Relaxed structures: P21/c Ba2Bi2O5(100) on Fm-3m NaCl(100)

2 cells of Ba2Bi2O5(100) on 6 of NaCl(100), with [010] along [011]; the film is strained by +4.1% and −3.0% in the plane and −0.4% along its normal. The learned potential PET-MAD placed the film on the substrate, for up to three pairs of terminations. DFT then relaxed up to 6 Å on each side of the interface, with the rest of the substrate held and the rest of the film rigid, and the same atoms of each slab alone.

The interface (24 Ba, 24 Bi, 42 Cl, 42 Na and 60 O atoms), relaxed in r2SCAN+rVV10:
192
Lattice="7.8509 0 0 0 11.7764 0 0 0 53.76" pbc="T T F"
Cl 1.966 1.96 6.86
Cl 5.891 1.96 6.86
Cl 1.966 5.886 6.86
Cl 5.891 5.886 6.86
Cl 1.966 9.811 6.86
Cl 5.891 9.811 6.86
Na 0.003 -0.001 6.966
Na 3.929 -0.001 6.966
Na 0.003 3.925 6.966
Na 3.929 3.925 6.966
Na 0.003 7.85 6.966
Na 3.929 7.85 6.966
Cl 0.003 -0.001 9.706
Cl 3.928 -0.001 9.706
Na 1.974 1.968 9.674
Na 5.899 1.968 9.674
Cl 0.003 3.925 9.706
Cl 3.928 3.925 9.706
Na 1.974 5.893 9.674
Na 5.899 5.893 9.674
Cl 0.003 7.85 9.706
Cl 3.928 7.85 9.706
Na 1.974 9.819 9.674
Na 5.899 9.819 9.674
Na 0 0 12.473
Na 3.926 0 12.473
Cl 1.963 1.963 12.473
Cl 5.888 1.963 12.473
Na 0 3.925 12.473
Na 3.926 3.925 12.473
Cl 1.963 5.888 12.473
Cl 5.888 5.888 12.473
Na 0 7.851 12.473
Na 3.926 7.851 12.473
Cl 1.963 9.814 12.473
Cl 5.888 9.814 12.473
Cl 0 0 15.248
Cl 3.926 0 15.248
Na 1.963 1.963 15.248
Na 5.888 1.963 15.248
Cl 0 3.925 15.248
Cl 3.926 3.925 15.248
Na 1.963 5.888 15.248
Na 5.888 5.888 15.248
Cl 0 7.851 15.248
Cl 3.926 7.851 15.248
Na 1.963 9.814 15.248
Na 5.888 9.814 15.248
Na 0 0 18.024
Na 3.926 0 18.024
Cl 1.963 1.963 18.024
Cl 5.888 1.963 18.024
Na 0 3.925 18.024
Na 3.926 3.925 18.024
Cl 1.963 5.888 18.024
Cl 5.888 5.888 18.024
Na 0 7.851 18.024
Na 3.926 7.851 18.024
Cl 1.963 9.814 18.024
Cl 5.888 9.814 18.024
Cl 3.943 0.015 20.725
Cl 7.85 0.022 20.722
Na 1.969 9.804 20.74
Na 1.974 1.998 20.797
Na 5.887 1.994 20.82
Cl 7.841 3.961 20.822
Cl 7.84 7.825 20.799
Na 5.903 9.813 20.805
Cl 3.937 3.931 20.915
Na 2.006 5.894 20.878
Na 5.847 5.889 20.899
Cl 3.949 7.864 20.887
Na 0.013 0.018 23.389
Cl 1.95 9.911 23.435
Na 3.969 11.759 23.359
Na 7.816 3.943 23.529
Na 7.834 7.885 23.498
Cl 1.911 1.911 23.577
Cl 5.988 9.906 23.632
Cl 5.95 1.896 23.665
Cl 1.907 5.929 23.711
Na 3.981 8.086 23.822
Cl 5.893 5.919 23.989
Na 3.977 3.767 24.062
O 3.773 8.494 26.109
O 3.748 2.91 26.232
Bi 3.482 0.818 26.592
Bi 3.448 6.505 26.721
Bi 1.535 3.544 26.826
Bi 1.609 9.356 26.802
O 1.941 1.68 27.813
O 4.959 0.756 28.025
O 2.028 7.598 27.988
O 7.666 9.512 28.045
O 7.611 3.54 28.065
O 4.985 6.531 28.108
O 2.586 10.681 28.066
O 2.383 4.76 28.287
Ba 5.061 9.31 28.303
Ba 5.063 3.5 28.413
Ba 7.519 0.457 28.477
Ba 7.568 6.309 28.494
Ba 3.662 0.363 30.321
Ba 1.025 3.346 30.386
Ba 3.632 6.286 30.37
Ba 1.016 9.236 30.368
O 1.028 0.352 30.744
O 6.332 1.902 30.719
O 3.66 3.252 30.726
O 6.232 4.854 30.681
O 6.352 7.802 30.724
O 3.677 9.155 30.696
O 6.211 10.751 30.684
O 1.029 6.263 30.772
Bi 7.261 0.158 32.042
Bi 5.25 3.113 32.038
Bi 7.261 6.046 32.042
Bi 5.25 9.001 32.038
O 4.299 1.278 32.979
O 0.365 4.221 32.985
O 4.299 7.167 32.979
O 0.365 10.11 32.985
Bi 1.338 2.392 33.921
Bi 3.346 5.324 33.919
Bi 1.338 8.28 33.921
Bi 3.346 11.213 33.919
O 7.579 2.211 35.222
O 4.966 5.17 35.217
O 7.579 8.099 35.222
O 4.966 11.059 35.217
O 2.276 0.63 35.264
O 2.416 3.583 35.268
O 2.276 6.518 35.264
O 2.416 9.471 35.268
Ba 4.955 2.13 35.602
Ba 7.585 5.077 35.605
Ba 4.955 8.019 35.602
Ba 7.585 10.966 35.605
Ba 1.014 2.058 37.547
Ba 3.649 4.998 37.541
Ba 1.014 7.946 37.547
Ba 3.649 10.886 37.541
O 6.323 0.609 37.882
O 3.633 1.955 37.923
O 6.185 3.545 37.877
O 1.025 4.904 37.926
O 6.323 6.497 37.882
O 3.633 7.843 37.923
O 6.185 9.433 37.877
O 1.025 10.792 37.926
Bi 5.25 1.803 39.224
Bi 7.261 4.735 39.227
Bi 5.25 7.691 39.224
Bi 7.261 10.623 39.227
O 0.365 2.911 40.17
O 4.299 5.856 40.164
O 0.365 8.799 40.17
O 4.299 11.744 40.164
Bi 1.338 1.081 41.106
Bi 3.346 4.014 41.105
Bi 1.338 6.97 41.106
Bi 3.346 9.902 41.105
O 7.603 0.922 42.433
O 2.425 2.28 42.438
O 4.969 3.807 42.39
O 7.603 6.81 42.433
O 2.425 8.169 42.438
O 4.969 9.696 42.39
O 2.305 5.209 42.461
O 2.305 11.098 42.461
Ba 4.968 0.82 42.787
Ba 7.582 3.813 42.829
Ba 4.968 6.708 42.787
Ba 7.582 9.701 42.829
Ba 3.617 3.74 44.652
Ba 3.617 9.628 44.652
Ba 1.159 0.721 44.788
Ba 1.159 6.609 44.788
O 6.425 5.306 44.939
O 6.425 11.194 44.939
O 3.74 0.589 45.14
O 1.037 3.536 45.138
O 3.74 6.477 45.14
O 1.037 9.424 45.138
O 5.872 2.496 45.286
O 5.872 8.384 45.286
Bi 5.542 0.648 46.356
Bi 5.542 6.537 46.356
Bi 7.368 3.456 46.531
Bi 7.368 9.344 46.531
O 7.718 1.435 46.912
O 7.718 7.323 46.912

The strained slab of P21/c Ba2Bi2O5(100) alone (24 Ba, 24 Bi and 60 O atoms), relaxed in r2SCAN+rVV10:
108
Lattice="7.8509 0 0 0 11.7764 0 0 0 34.56" pbc="T T F"
O 3.765 2.8 6.948
O 3.766 8.688 6.947
Bi 3.44 0.77 7.337
Bi 3.44 6.659 7.337
Bi 1.6 3.565 7.504
Bi 1.6 9.453 7.504
O 1.931 1.721 8.572
O 1.93 7.609 8.573
O 4.96 0.687 8.729
O 7.65 3.644 8.731
O 4.96 6.575 8.729
O 7.65 9.532 8.731
O 2.489 4.813 8.902
O 2.488 10.701 8.902
Ba 5.072 3.5 9.076
Ba 5.072 9.388 9.076
Ba 7.535 0.466 9.206
Ba 7.535 6.354 9.206
Ba 3.651 0.404 11.043
Ba 3.651 6.292 11.043
Ba 1.029 3.378 11.065
Ba 1.029 9.266 11.065
O 6.342 1.931 11.416
O 3.671 3.279 11.419
O 6.223 4.883 11.386
O 6.342 7.82 11.416
O 3.671 9.167 11.419
O 6.223 10.772 11.386
O 1.036 0.384 11.466
O 1.036 6.272 11.466
Bi 7.267 0.179 12.748
Bi 5.256 3.134 12.744
Bi 7.267 6.067 12.748
Bi 5.256 9.023 12.744
O 4.305 1.3 13.685
O 0.37 4.243 13.691
O 4.305 7.188 13.685
O 0.37 10.131 13.691
Bi 1.344 2.413 14.627
Bi 3.352 5.346 14.625
Bi 1.344 8.302 14.627
Bi 3.352 11.234 14.625
O 7.585 2.232 15.927
O 4.972 5.191 15.922
O 7.585 8.12 15.927
O 4.972 11.08 15.922
O 2.282 0.651 15.97
O 2.422 3.604 15.974
O 2.282 6.539 15.97
O 2.422 9.492 15.974
Ba 4.961 2.152 16.308
Ba 7.591 5.099 16.311
Ba 4.961 8.04 16.308
Ba 7.591 10.987 16.311
Ba 3.655 5.019 18.247
Ba 3.655 10.907 18.247
Ba 1.02 2.079 18.252
Ba 1.02 7.967 18.252
O 6.329 0.63 18.588
O 3.639 1.976 18.629
O 6.191 3.566 18.582
O 1.031 4.925 18.632
O 6.329 6.519 18.588
O 3.639 7.864 18.629
O 6.191 9.455 18.582
O 1.031 10.813 18.632
Bi 5.256 1.824 19.929
Bi 7.267 4.756 19.933
Bi 5.256 7.712 19.929
Bi 7.267 10.645 19.933
O 0.37 2.932 20.876
O 4.305 5.877 20.87
O 0.37 8.82 20.876
O 4.305 11.765 20.87
Bi 1.344 1.103 21.812
Bi 3.352 4.035 21.81
Bi 1.344 6.991 21.812
Bi 3.352 9.923 21.81
O 7.609 0.943 23.139
O 2.431 2.302 23.144
O 4.974 3.829 23.096
O 7.609 6.832 23.139
O 2.431 8.19 23.144
O 4.974 9.717 23.096
O 2.311 5.231 23.167
O 2.311 11.119 23.167
Ba 4.974 0.841 23.493
Ba 7.587 3.834 23.535
Ba 4.974 6.729 23.493
Ba 7.587 9.723 23.535
Ba 3.623 3.761 25.357
Ba 3.623 9.649 25.357
Ba 1.165 0.742 25.493
Ba 1.165 6.63 25.493
O 6.431 5.327 25.645
O 6.431 11.216 25.645
O 3.746 0.61 25.845
O 1.043 3.557 25.844
O 3.746 6.498 25.845
O 1.043 9.445 25.844
O 5.877 2.518 25.992
O 5.877 8.406 25.992
Bi 5.548 0.669 27.062
Bi 5.548 6.558 27.062
Bi 7.373 3.477 27.236
Bi 7.373 9.365 27.236
O 7.724 1.456 27.618
O 7.724 7.344 27.618
